Relaxed point defects in SnCaPd6 (Fm-3m)

Each is one defect in a periodic cell, named by the atoms that it adds and removes. Nearby atoms may have rearranged, and its site needn't be the most stable one. Unless it was free, the lattice is the bulk crystal's, which may come from another functional.

One interstitial C atom (CCa2Pd12Sn2), relaxed in r2SCAN with the lattice free:
17
Lattice="-4.0729 0 4.0729 0 0 8.1458 -8.1458 8.1445 8.1458" pbc="T T T"
Pd -2.033 0.032 6.07
Pd -4.063 2.069 6.07
Ca -4.069 0.103 8.107
Pd -6.106 2.069 8.113
Sn -4.069 3.982 8.107
Pd -2.033 0.064 10.143
Pd -4.076 2.069 10.143
Pd -6.106 4.105 10.143
Pd -8.118 6.141 10.143
Sn -4.069 0.156 12.18
Pd -6.106 2.069 12.174
Ca -4.069 4.035 12.18
Pd -10.179 6.141 12.205
Pd -6.106 4.073 14.216
Pd -8.167 6.141 14.216
Pd -10.179 6.141 16.228
C -10.179 6.141 18.289
